Relaxed structures from a DFT study of N at the coincidence interface of Mo(110) with O-terminated α-quartz SiO2(0001)

They can include metastable forms and reference structures, such as a clean host or a free molecule. Learned potentials proposed many of the starting structures, and made any amorphous part.

A slab (Mo101NO72Si30, net moment 3.5 μB), relaxed in r2SCAN with the first 35 atoms held:
204
Lattice="-5.4572 7.7176 0 -11.8239 -5.1451 0 0 0 35.64" pbc="T T F"
Si -12.531 -2.792 15.338
Si -7.523 -2.19 15.453
Si -14.877 1.474 15.468
Si -10.098 1.715 15.466
Si -5.642 1.717 15.479
Si -8.305 5.784 15.452
O -11.284 -2.181 16.149
O -13.486 1.748 16.289
O -7.02 1.66 16.337
O -9.639 5.588 16.342
O -8.462 -3.113 16.423
O -1.855 1.932 16.425
O -6.837 -1.115 16.478
O -10.925 0.724 16.47
O -9.459 2.805 16.505
O -16.039 1.476 16.639
O -4.506 1.902 16.625
O -7.241 6.363 16.605
Mo -7.851 2.904 17.947
Mo -13.236 3.101 17.922
Mo -7.103 0.399 17.982
Mo -1.542 0.508 18.017
Mo -12.432 0.595 17.952
Mo -11.426 -2.147 18.101
Mo -5.852 -2.061 18.081
Mo -5.995 5.548 18.121
Mo -8.857 -2.112 18.238
Mo -9.684 0.322 18.194
Mo -16.141 3.01 18.227
Mo -5.123 3.145 18.238
Mo -2.332 3.076 18.17
Mo -10.656 3.222 18.189
Mo -8.697 5.745 18.187
Mo -15.092 0.411 18.263
Mo -4.177 0.569 18.258
O -3.882 0.286 6.49
O -6.861 4.259 6.543
O -13.826 -0.551 6.609
O -9.396 -0.782 6.69
O -11.233 -4.003 6.813
O -12.015 2.921 6.923
O -3.335 3.764 7.005
O -8.006 1.275 7.314
O -9.922 -3.287 7.415
O -9.956 5.66 7.541
O -5.909 -2.204 7.77
Si -3.973 -0.498 7.882
Si -8.973 0.088 7.99
O -8.261 2.531 7.992
Si -6.904 3.515 7.964
Si -13.982 -1.159 8.093
Si -11.823 3.933 8.133
Si -10.669 -4.452 8.261
O -5.565 2.691 8.344
O -15.461 1.845 8.549
O -13.082 -2.358 8.649
O -2.562 -0.824 8.641
O -10.206 0.739 8.815
O -4.87 0.251 9.014
O -13.184 4.334 8.968
O -8.113 -0.75 9.072
O -10.796 3.3 9.226
O -7.203 4.451 9.262
O -14.233 -0.262 9.405
O -11.473 -4.1 9.623
Si -5.306 1.691 9.576
Si -7.911 5.781 9.809
Si -7.825 -2.08 9.92
Si -15.125 0.99 9.876
Si -10.449 1.889 9.912
Si -12.439 -2.867 10.034
O -9.355 5.406 10.409
O -6.639 1.543 10.456
O -4.19 2.334 10.562
O -4.632 5.591 10.606
O -6.485 -1.937 10.798
O -11.575 -1.733 10.807
O -11.696 1.451 10.849
O -14.293 1.871 10.944
O -9.183 2.037 10.905
O -9.025 -2.301 10.97
O -1.721 1.795 11.102
O -7.072 6.387 11.055
Si -5.056 -2.097 11.48
Si -7.753 1.778 11.565
Si -3.104 2.329 11.738
Si -5.654 6.102 11.741
Si -10.322 -1.904 11.81
Si -12.939 1.744 11.808
O -4.792 -0.742 12.315
O -16.898 2.285 12.415
O -2.979 3.819 12.371
O -7.728 0.448 12.498
O -7.441 3.041 12.531
O -10.475 4.388 12.546
O -12.765 3.137 12.632
O -10.126 -0.534 12.661
O -10.542 -3.06 12.905
O -13.063 0.55 12.896
O -3.478 1.389 12.995
O -5.821 5.046 12.954
Si -13.954 -0.615 13.542
Si -8.799 -0.183 13.512
Si -4.159 0.045 13.539
Si -11.521 3.65 13.52
Si -10.945 -4.451 13.559
Si -6.674 3.887 13.648
O -8.306 -1.534 14.227
O -13.037 -1.719 14.263
O -3.034 -0.809 14.323
O -10.913 2.357 14.258
O -15.162 2.643 14.402
O -5.639 2.991 14.503
O -12.146 -4.182 14.612
O -5.335 0.403 14.608
O -14.885 0.047 14.709
O -8.981 0.843 14.734
O -7.734 4.464 14.744
O -11.862 4.626 14.754
Mo -11.515 1.796 20.227
Mo -8.727 1.765 20.246
Mo -12.397 -3.368 20.338
Mo -9.656 -3.389 20.314
Mo -13.249 -0.811 20.318
Mo -10.596 -0.781 20.33
Mo -7.818 -0.83 20.334
Mo -5.132 -0.784 20.291
Mo -14.178 1.759 20.283
Mo -6.05 1.794 20.291
Mo -3.264 1.772 20.31
Mo -9.641 4.336 20.304
Mo -12.406 4.379 20.337
Mo -6.947 4.356 20.296
Mo -4.184 4.352 20.348
Mo -5.143 6.933 20.295
Mo -2.355 -0.796 20.37
Mo -8.76 -2.07 22.547
Mo -6.012 -2.094 22.537
Mo -15.109 0.491 22.545
Mo -12.376 0.493 22.549
Mo -9.669 0.499 22.517
Mo -6.935 0.484 22.537
Mo -1.472 0.49 22.55
Mo -5.111 3.046 22.548
Mo -13.287 3.062 22.535
Mo -10.555 3.057 22.527
Mo -7.843 3.054 22.538
Mo -8.757 5.638 22.543
Mo -11.468 -2.098 22.568
Mo -4.205 0.486 22.557
Mo -16.018 3.053 22.551
Mo -2.376 3.066 22.556
Mo -6.02 5.62 22.565
Mo -12.382 -3.369 24.791
Mo -9.649 -3.378 24.784
Mo -13.29 -0.796 24.777
Mo -10.562 -0.803 24.783
Mo -7.84 -0.796 24.762
Mo -5.114 -0.794 24.766
Mo -2.381 -0.797 24.799
Mo -14.208 1.776 24.769
Mo -11.475 1.769 24.758
Mo -8.751 1.776 24.765
Mo -6.022 1.779 24.763
Mo -3.287 1.774 24.782
Mo -12.384 4.343 24.756
Mo -4.193 4.343 24.785
Mo -9.656 4.351 24.761
Mo -6.929 4.352 24.757
Mo -5.104 6.925 24.777
Mo -11.476 -2.087 27.034
Mo -8.739 -2.099 27.003
Mo -6.018 -2.081 27.02
Mo -15.114 0.489 26.985
Mo -12.404 0.484 26.988
Mo -9.671 0.481 27.031
Mo -6.93 0.491 27.002
Mo -4.213 0.507 27.015
Mo -1.453 0.496 27.037
Mo -13.285 3.046 27.009
Mo -2.357 3.044 27.042
Mo -16.041 3.067 27.032
Mo -10.577 3.075 27.01
Mo -7.839 3.056 27.019
Mo -5.113 3.071 26.992
Mo -6.013 5.626 27.009
Mo -8.736 5.663 26.997
Mo -9.581 -3.365 29.114
Mo -10.538 -0.759 29.068
Mo -5.153 -0.825 29.14
Mo -2.422 -0.824 29.078
Mo -13.307 -0.677 29.094
Mo -14.18 1.773 29.141
Mo -3.362 1.759 29.094
Mo -6.927 4.307 29.111
Mo -4.209 4.368 29.133
Mo -5.095 6.812 29.101
Mo -7.797 -0.764 29.163
Mo -8.678 1.728 29.205
Mo -11.453 1.835 29.212
Mo -5.998 1.782 29.153
Mo -9.65 4.343 29.216
Mo -12.516 4.402 29.168
N -10.136 2.793 30.28

A slab (Mo101NO72Si30, net moment 3.5 μB), relaxed in r2SCAN with the first 35 atoms held:
204
Lattice="-5.4572 7.7176 0 -11.8239 -5.1451 0 0 0 35.64" pbc="T T F"
Si -12.531 -2.792 15.338
Si -7.523 -2.19 15.453
Si -14.877 1.474 15.468
Si -10.098 1.715 15.466
Si -5.642 1.717 15.479
Si -8.305 5.784 15.452
O -11.284 -2.181 16.149
O -13.486 1.748 16.289
O -7.02 1.66 16.337
O -9.639 5.588 16.342
O -8.462 -3.113 16.423
O -1.855 1.932 16.425
O -6.837 -1.115 16.478
O -10.925 0.724 16.47
O -9.459 2.805 16.505
O -16.039 1.476 16.639
O -4.506 1.902 16.625
O -7.241 6.363 16.605
Mo -7.851 2.904 17.947
Mo -13.236 3.101 17.922
Mo -7.103 0.399 17.982
Mo -1.542 0.508 18.017
Mo -12.432 0.595 17.952
Mo -11.426 -2.147 18.101
Mo -5.852 -2.061 18.081
Mo -5.995 5.548 18.121
Mo -8.857 -2.112 18.238
Mo -9.684 0.322 18.194
Mo -16.141 3.01 18.227
Mo -5.123 3.145 18.238
Mo -2.332 3.076 18.17
Mo -10.656 3.222 18.189
Mo -8.697 5.745 18.187
Mo -15.092 0.411 18.263
Mo -4.177 0.569 18.258
O -3.888 0.282 6.488
O -6.861 4.257 6.541
O -13.827 -0.553 6.608
O -9.398 -0.784 6.691
O -11.233 -4.004 6.812
O -12.022 2.918 6.926
O -3.335 3.763 7.005
O -8.007 1.274 7.313
O -9.921 -3.288 7.413
O -9.96 5.657 7.542
O -5.913 -2.206 7.768
Si -3.976 -0.5 7.881
Si -8.974 0.088 7.99
O -8.262 2.53 7.992
Si -6.904 3.514 7.963
Si -13.982 -1.16 8.093
Si -11.827 3.931 8.134
Si -10.668 -4.452 8.26
O -5.566 2.69 8.344
O -15.461 1.844 8.547
O -13.082 -2.358 8.649
O -2.564 -0.825 8.639
O -10.208 0.739 8.814
O -4.872 0.25 9.014
O -13.187 4.334 8.97
O -8.113 -0.749 9.072
O -10.798 3.3 9.225
O -7.203 4.45 9.26
O -14.231 -0.261 9.404
O -11.471 -4.099 9.622
Si -5.306 1.69 9.576
Si -7.91 5.78 9.807
Si -7.826 -2.079 9.921
Si -15.124 0.99 9.875
Si -10.45 1.889 9.912
Si -12.438 -2.867 10.033
O -9.354 5.405 10.41
O -6.638 1.544 10.458
O -4.188 2.333 10.56
O -4.63 5.59 10.605
O -6.484 -1.938 10.796
O -11.574 -1.732 10.806
O -11.695 1.451 10.85
O -14.292 1.871 10.943
O -9.182 2.037 10.902
O -9.024 -2.297 10.972
O -1.72 1.794 11.102
O -7.07 6.389 11.051
Si -5.056 -2.098 11.479
Si -7.754 1.776 11.565
Si -3.104 2.328 11.737
Si -5.653 6.1 11.739
Si -10.324 -1.903 11.811
Si -12.939 1.744 11.807
O -4.793 -0.743 12.315
O -16.898 2.281 12.417
O -2.979 3.818 12.37
O -7.732 0.444 12.495
O -7.445 3.036 12.535
O -10.475 4.387 12.545
O -12.765 3.137 12.632
O -10.13 -0.535 12.665
O -10.542 -3.063 12.902
O -13.064 0.55 12.896
O -5.823 5.042 12.949
O -3.478 1.388 12.994
Si -13.954 -0.615 13.542
Si -8.801 -0.184 13.512
Si -4.159 0.045 13.538
Si -11.521 3.65 13.52
Si -10.945 -4.452 13.559
Si -6.675 3.885 13.647
O -8.308 -1.534 14.228
O -13.037 -1.718 14.264
O -3.034 -0.808 14.324
O -10.914 2.357 14.259
O -15.162 2.643 14.403
O -5.639 2.991 14.504
O -12.146 -4.182 14.612
O -5.335 0.403 14.607
O -14.886 0.048 14.709
O -8.981 0.844 14.734
O -7.734 4.464 14.744
O -11.862 4.627 14.753
Mo -11.513 1.795 20.226
Mo -8.725 1.765 20.246
Mo -12.399 -3.367 20.338
Mo -9.656 -3.392 20.313
Mo -13.249 -0.811 20.318
Mo -10.595 -0.781 20.331
Mo -7.818 -0.832 20.333
Mo -5.132 -0.787 20.292
Mo -14.176 1.761 20.284
Mo -6.05 1.795 20.289
Mo -3.266 1.771 20.312
Mo -9.641 4.335 20.304
Mo -12.406 4.378 20.338
Mo -6.947 4.356 20.296
Mo -4.182 4.354 20.348
Mo -5.146 6.933 20.294
Mo -2.356 -0.796 20.368
Mo -8.759 -2.071 22.548
Mo -6.012 -2.095 22.538
Mo -15.112 0.494 22.542
Mo -9.669 0.496 22.517
Mo -6.934 0.483 22.538
Mo -13.285 3.059 22.536
Mo -10.555 3.053 22.528
Mo -7.841 3.055 22.537
Mo -5.113 3.051 22.549
Mo -8.756 5.635 22.541
Mo -11.469 -2.101 22.568
Mo -12.375 0.493 22.551
Mo -4.207 0.487 22.552
Mo -1.476 0.485 22.551
Mo -16.019 3.056 22.554
Mo -2.372 3.068 22.56
Mo -6.015 5.622 22.559
Mo -12.378 -3.362 24.799
Mo -9.646 -3.384 24.78
Mo -13.299 -0.8 24.768
Mo -10.564 -0.806 24.785
Mo -7.844 -0.796 24.762
Mo -5.107 -0.802 24.771
Mo -2.379 -0.794 24.789
Mo -14.205 1.772 24.78
Mo -11.47 1.765 24.769
Mo -8.747 1.773 24.757
Mo -6.016 1.772 24.755
Mo -3.289 1.772 24.782
Mo -12.387 4.341 24.758
Mo -9.661 4.343 24.76
Mo -6.939 4.348 24.766
Mo -4.194 4.341 24.784
Mo -5.108 6.922 24.777
Mo -11.488 -2.115 27.009
Mo -8.753 -2.101 27.023
Mo -6.029 -2.082 26.995
Mo -15.116 0.484 26.986
Mo -12.386 0.48 27.017
Mo -9.657 0.478 27.018
Mo -6.929 0.492 27.014
Mo -4.205 0.502 27.011
Mo -1.462 0.478 27.036
Mo -13.288 3.044 26.998
Mo -2.358 3.045 27.039
Mo -16.04 3.068 27.037
Mo -10.565 3.067 27.026
Mo -7.819 3.056 26.982
Mo -5.113 3.065 26.994
Mo -8.743 5.637 27.026
Mo -6.008 5.627 27.004
Mo -9.6 -3.344 29.103
Mo -5.151 -0.808 29.145
Mo -2.398 -0.831 29.079
Mo -13.326 -0.714 29.079
Mo -10.53 -0.748 29.146
Mo -14.185 1.748 29.145
Mo -3.343 1.746 29.088
Mo -5.998 1.763 29.145
Mo -9.653 4.344 29.111
Mo -6.93 4.273 29.127
Mo -4.249 4.358 29.139
Mo -5.09 6.806 29.106
Mo -7.709 -0.826 29.157
Mo -8.766 1.748 29.217
Mo -11.56 1.863 29.224
Mo -12.414 4.363 29.155
N -10.112 0.821 30.26

A slab (Mo101NO72Si30, net moment 0.6 μB), relaxed in r2SCAN with the first 35 atoms held:
204
Lattice="-5.4572 7.7176 0 -11.8239 -5.1451 0 0 0 35.64" pbc="T T F"
Si -12.531 -2.792 15.338
Si -7.523 -2.19 15.453
Si -14.877 1.474 15.468
Si -10.098 1.715 15.466
Si -5.642 1.717 15.479
Si -8.305 5.784 15.452
O -11.284 -2.181 16.149
O -13.486 1.748 16.289
O -7.02 1.66 16.337
O -9.639 5.588 16.342
O -8.462 -3.113 16.423
O -1.855 1.932 16.425
O -6.837 -1.115 16.478
O -10.925 0.724 16.47
O -9.459 2.805 16.505
O -16.039 1.476 16.639
O -4.506 1.902 16.625
O -7.241 6.363 16.605
Mo -7.851 2.904 17.947
Mo -13.236 3.101 17.922
Mo -7.103 0.399 17.982
Mo -1.542 0.508 18.017
Mo -12.432 0.595 17.952
Mo -11.426 -2.147 18.101
Mo -5.852 -2.061 18.081
Mo -5.995 5.548 18.121
Mo -8.857 -2.112 18.238
Mo -9.684 0.322 18.194
Mo -16.141 3.01 18.227
Mo -5.123 3.145 18.238
Mo -2.332 3.076 18.17
Mo -10.656 3.222 18.189
Mo -8.697 5.745 18.187
Mo -15.092 0.411 18.263
Mo -4.177 0.569 18.258
O -11.621 3.732 4.39
N -11.589 4.429 5.271
O -8.711 0.202 6.394
O -11.439 3.546 6.646
O -13.361 -0.952 6.704
O -2.29 0.085 6.775
O -3.044 3.609 6.823
O -4.126 -1.575 7.235
O -0.919 0.429 7.164
O -7.477 3.215 7.289
O -5.422 -1.771 7.896
Si -8.56 0.686 7.886
O -6.126 5.644 7.873
Si -3.418 -0.262 7.955
O -7.396 1.933 8.031
Si -11.431 4.375 8.025
Si -13.967 -1.348 8.152
Si -6.525 4.14 8.324
Si -5.608 7.165 8.276
O -15.807 1.749 8.393
O -4.527 0.77 8.521
O -7.436 -2.956 8.63
O -9.984 1.083 8.595
O -5.22 3.275 8.708
O -13.432 -2.627 8.948
O -7.906 -0.359 8.976
O -2.5 -0.707 9.216
O -10.663 3.523 9.171
O -14.296 -0.239 9.256
Si -5.116 1.892 9.544
O -12.004 -4.699 9.625
Si -7.742 -1.78 9.698
Si -15.197 1.015 9.714
O -7.387 4.382 9.676
Si -10.327 2.081 9.806
Si -12.574 -3.28 10.149
Si -7.981 5.76 10.246
O -6.425 1.559 10.442
O -9.025 -2.194 10.574
O -9.49 5.473 10.579
O -4.644 5.618 10.604
O -11.53 -2.15 10.678
O -11.602 1.584 10.693
O -14.235 1.896 10.687
O -4.011 2.173 10.675
O -6.569 -1.753 10.814
O -9.05 2.145 10.807
O -1.647 1.59 11.469
Si -7.622 1.846 11.481
O -7.1 6.257 11.493
Si -10.22 -2.008 11.614
Si -5.217 -1.995 11.597
Si -12.912 1.753 11.618
Si -3.039 2.256 11.919
Si -5.542 6.073 11.871
O -4.869 -0.646 12.394
O -16.727 2.269 12.433
O -2.926 3.797 12.38
O -10.04 -0.625 12.477
O -7.717 0.54 12.451
O -7.308 3.12 12.45
O -12.804 3.08 12.567
O -10.628 4.458 12.603
O -13.02 0.516 12.673
O -10.247 -3.126 12.778
O -5.579 5.018 13.09
O -3.546 1.46 13.222
Si -8.785 -0.181 13.42
Si -10.824 -4.399 13.538
Si -13.875 -0.579 13.486
Si -11.615 3.596 13.532
Si -4.196 0.064 13.637
Si -6.598 3.912 13.646
O -8.219 -1.496 14.18
O -12.982 -1.652 14.288
O -3.04 -0.803 14.34
O -10.944 2.326 14.25
O -12.094 -4.096 14.501
O -15.116 2.711 14.478
O -5.63 2.966 14.508
O -14.82 0.112 14.623
O -5.382 0.346 14.702
O -9.041 0.815 14.667
O -7.702 4.493 14.701
O -11.93 4.524 14.805
Mo -11.515 1.796 20.226
Mo -8.726 1.765 20.245
Mo -12.398 -3.367 20.34
Mo -9.656 -3.39 20.313
Mo -13.25 -0.812 20.318
Mo -10.596 -0.781 20.33
Mo -7.818 -0.83 20.333
Mo -5.132 -0.786 20.291
Mo -14.177 1.759 20.283
Mo -6.05 1.795 20.289
Mo -3.265 1.77 20.311
Mo -9.641 4.336 20.303
Mo -12.406 4.379 20.337
Mo -6.947 4.356 20.295
Mo -4.183 4.353 20.349
Mo -5.145 6.934 20.295
Mo -2.355 -0.797 20.371
Mo -8.76 -2.07 22.546
Mo -6.011 -2.094 22.535
Mo -15.112 0.493 22.544
Mo -12.376 0.493 22.548
Mo -9.671 0.498 22.514
Mo -6.934 0.483 22.536
Mo -5.111 3.047 22.549
Mo -13.287 3.06 22.535
Mo -10.553 3.055 22.523
Mo -7.842 3.055 22.535
Mo -8.756 5.637 22.541
Mo -11.47 -2.101 22.568
Mo -4.206 0.488 22.555
Mo -1.474 0.487 22.556
Mo -16.018 3.053 22.554
Mo -2.374 3.068 22.562
Mo -6.017 5.62 22.565
Mo -12.382 -3.369 24.795
Mo -9.651 -3.38 24.785
Mo -13.297 -0.801 24.773
Mo -10.563 -0.803 24.788
Mo -7.84 -0.796 24.756
Mo -5.106 -0.798 24.769
Mo -2.378 -0.791 24.793
Mo -14.205 1.772 24.778
Mo -11.474 1.769 24.76
Mo -8.748 1.774 24.757
Mo -6.02 1.779 24.761
Mo -3.289 1.774 24.785
Mo -12.387 4.343 24.75
Mo -9.657 4.345 24.762
Mo -4.194 4.344 24.788
Mo -6.932 4.353 24.761
Mo -5.104 6.923 24.781
Mo -11.485 -2.086 27.034
Mo -8.74 -2.1 27.014
Mo -6.022 -2.081 26.999
Mo -15.112 0.486 26.991
Mo -12.391 0.491 27.007
Mo -9.667 0.477 27.019
Mo -6.926 0.487 27.004
Mo -4.207 0.503 27.016
Mo -1.46 0.49 27.039
Mo -7.835 3.049 27.009
Mo -2.358 3.046 27.044
Mo -16.042 3.074 27.04
Mo -13.287 3.05 27
Mo -10.57 3.072 27.007
Mo -5.115 3.072 26.998
Mo -8.736 5.642 27.024
Mo -6.011 5.631 27.011
Mo -9.583 -3.34 29.094
Mo -10.545 -0.769 29.086
Mo -7.797 -0.765 29.13
Mo -5.153 -0.833 29.133
Mo -2.402 -0.822 29.086
Mo -13.318 -0.7 29.107
Mo -3.362 1.75 29.099
Mo -14.166 1.759 29.134
Mo -11.471 1.818 29.134
Mo -8.749 1.771 29.134
Mo -6.004 1.771 29.139
Mo -12.399 4.349 29.139
Mo -6.93 4.301 29.138
Mo -9.655 4.351 29.133
Mo -4.233 4.364 29.136
Mo -5.084 6.822 29.106

A slab (Mo101O72Si30, net moment 1.6 μB), relaxed in r2SCAN with the first 35 atoms held:
203
Lattice="-5.4572 7.7176 0 -11.8239 -5.1451 0 0 0 35.64" pbc="T T F"
Si -12.531 -2.792 15.338
Si -7.523 -2.19 15.453
Si -14.877 1.474 15.468
Si -10.098 1.715 15.466
Si -5.642 1.717 15.479
Si -8.305 5.784 15.452
O -11.284 -2.181 16.149
O -13.486 1.748 16.289
O -7.02 1.66 16.337
O -9.639 5.588 16.342
O -8.462 -3.113 16.423
O -1.855 1.932 16.425
O -6.837 -1.115 16.478
O -10.925 0.724 16.47
O -9.459 2.805 16.505
O -16.039 1.476 16.639
O -4.506 1.902 16.625
O -7.241 6.363 16.605
Mo -7.851 2.904 17.947
Mo -13.236 3.101 17.922
Mo -7.103 0.399 17.982
Mo -1.542 0.508 18.017
Mo -12.432 0.595 17.952
Mo -11.426 -2.147 18.101
Mo -5.852 -2.061 18.081
Mo -5.995 5.548 18.121
Mo -8.857 -2.112 18.238
Mo -9.684 0.322 18.194
Mo -16.141 3.01 18.227
Mo -5.123 3.145 18.238
Mo -2.332 3.076 18.17
Mo -10.656 3.222 18.189
Mo -8.697 5.745 18.187
Mo -15.092 0.411 18.263
Mo -4.177 0.569 18.258
O -12.19 4.228 5.764
O -8.727 0.208 6.386
O -11.471 3.501 6.643
O -13.368 -0.943 6.71
O -2.285 0.078 6.777
O -3.052 3.617 6.833
O -4.109 -1.585 7.242
O -0.916 0.428 7.166
O -7.483 3.209 7.291
O -5.421 -1.777 7.862
Si -8.555 0.673 7.88
O -6.128 5.643 7.876
Si -3.411 -0.259 7.957
O -7.409 1.933 8.047
Si -11.427 4.396 8.058
Si -13.967 -1.348 8.156
Si -6.528 4.138 8.321
Si -5.6 7.161 8.271
O -15.801 1.74 8.393
O -4.532 0.763 8.519
O -9.98 1.04 8.61
O -7.43 -2.98 8.652
O -5.224 3.272 8.707
O -13.433 -2.632 8.947
O -7.884 -0.377 8.958
O -10.611 3.494 9.106
O -2.505 -0.703 9.225
O -14.291 -0.244 9.27
Si -5.115 1.89 9.543
O -11.999 -4.703 9.622
Si -7.742 -1.782 9.707
Si -15.197 1.01 9.719
O -7.39 4.38 9.674
Si -10.312 2.061 9.802
Si -12.574 -3.286 10.145
Si -7.984 5.757 10.245
O -6.421 1.551 10.445
O -9.029 -2.191 10.574
O -9.497 5.462 10.569
O -4.647 5.616 10.606
O -11.532 -2.152 10.677
O -11.606 1.614 10.681
O -14.238 1.898 10.689
O -4.009 2.172 10.672
O -6.566 -1.762 10.817
O -9.045 2.143 10.808
O -1.647 1.584 11.465
Si -7.616 1.842 11.483
O -7.106 6.248 11.497
Si -10.225 -2.009 11.616
Si -5.211 -1.995 11.601
Si -12.914 1.759 11.617
Si -3.036 2.257 11.916
Si -5.546 6.072 11.872
O -4.858 -0.642 12.387
O -7.718 0.534 12.448
O -16.733 2.27 12.432
O -2.917 3.799 12.373
O -10.042 -0.625 12.476
O -7.306 3.117 12.451
O -12.803 3.084 12.567
O -10.624 4.46 12.607
O -13.011 0.516 12.666
O -10.247 -3.129 12.777
O -5.578 5.017 13.091
O -3.543 1.464 13.22
Si -8.787 -0.183 13.421
Si -10.827 -4.401 13.538
Si -13.869 -0.578 13.482
Si -11.613 3.597 13.535
Si -4.192 0.068 13.637
Si -6.597 3.912 13.647
O -8.22 -1.498 14.178
O -10.943 2.326 14.248
O -12.978 -1.651 14.285
O -3.039 -0.802 14.34
O -12.096 -4.096 14.499
O -15.118 2.71 14.476
O -5.629 2.967 14.508
O -14.814 0.116 14.616
O -5.382 0.348 14.696
O -9.042 0.815 14.664
O -7.704 4.494 14.698
O -11.928 4.526 14.806
Mo -11.515 1.796 20.225
Mo -8.726 1.765 20.245
Mo -12.398 -3.367 20.34
Mo -9.656 -3.39 20.313
Mo -13.25 -0.812 20.317
Mo -10.596 -0.781 20.33
Mo -7.818 -0.83 20.333
Mo -5.132 -0.786 20.291
Mo -14.177 1.759 20.283
Mo -6.05 1.795 20.289
Mo -3.265 1.77 20.311
Mo -9.641 4.336 20.303
Mo -12.406 4.378 20.337
Mo -6.947 4.356 20.295
Mo -4.183 4.353 20.349
Mo -5.145 6.934 20.295
Mo -2.355 -0.797 20.371
Mo -8.76 -2.07 22.546
Mo -6.011 -2.094 22.535
Mo -15.112 0.493 22.544
Mo -12.376 0.493 22.548
Mo -9.671 0.498 22.514
Mo -6.934 0.483 22.536
Mo -5.111 3.047 22.549
Mo -13.287 3.06 22.535
Mo -10.553 3.055 22.523
Mo -7.842 3.055 22.535
Mo -8.756 5.637 22.541
Mo -11.47 -2.101 22.568
Mo -4.206 0.488 22.555
Mo -1.474 0.487 22.556
Mo -16.018 3.053 22.554
Mo -2.374 3.068 22.562
Mo -6.017 5.62 22.565
Mo -12.382 -3.369 24.795
Mo -9.651 -3.38 24.784
Mo -13.297 -0.801 24.773
Mo -10.563 -0.803 24.788
Mo -7.84 -0.796 24.756
Mo -5.106 -0.798 24.769
Mo -2.378 -0.791 24.793
Mo -14.205 1.772 24.778
Mo -11.474 1.769 24.76
Mo -8.748 1.774 24.757
Mo -6.02 1.779 24.761
Mo -3.289 1.774 24.785
Mo -12.387 4.343 24.75
Mo -9.657 4.345 24.762
Mo -4.194 4.344 24.787
Mo -6.932 4.353 24.761
Mo -5.104 6.923 24.781
Mo -11.485 -2.086 27.034
Mo -8.74 -2.1 27.013
Mo -6.022 -2.081 26.999
Mo -15.112 0.486 26.991
Mo -12.391 0.491 27.007
Mo -9.667 0.477 27.019
Mo -6.926 0.487 27.004
Mo -4.207 0.503 27.016
Mo -1.46 0.49 27.039
Mo -7.835 3.049 27.009
Mo -2.358 3.046 27.044
Mo -16.042 3.074 27.04
Mo -13.287 3.05 27
Mo -10.57 3.073 27.007
Mo -5.115 3.072 26.998
Mo -8.736 5.642 27.024
Mo -6.011 5.631 27.011
Mo -9.583 -3.339 29.094
Mo -10.545 -0.769 29.086
Mo -7.797 -0.765 29.13
Mo -5.153 -0.833 29.132
Mo -2.402 -0.822 29.086
Mo -13.318 -0.7 29.107
Mo -3.363 1.75 29.099
Mo -14.166 1.759 29.134
Mo -11.471 1.818 29.134
Mo -8.749 1.771 29.134
Mo -6.004 1.771 29.139
Mo -12.399 4.349 29.139
Mo -6.93 4.301 29.138
Mo -9.655 4.351 29.132
Mo -4.233 4.364 29.136
Mo -5.084 6.822 29.106
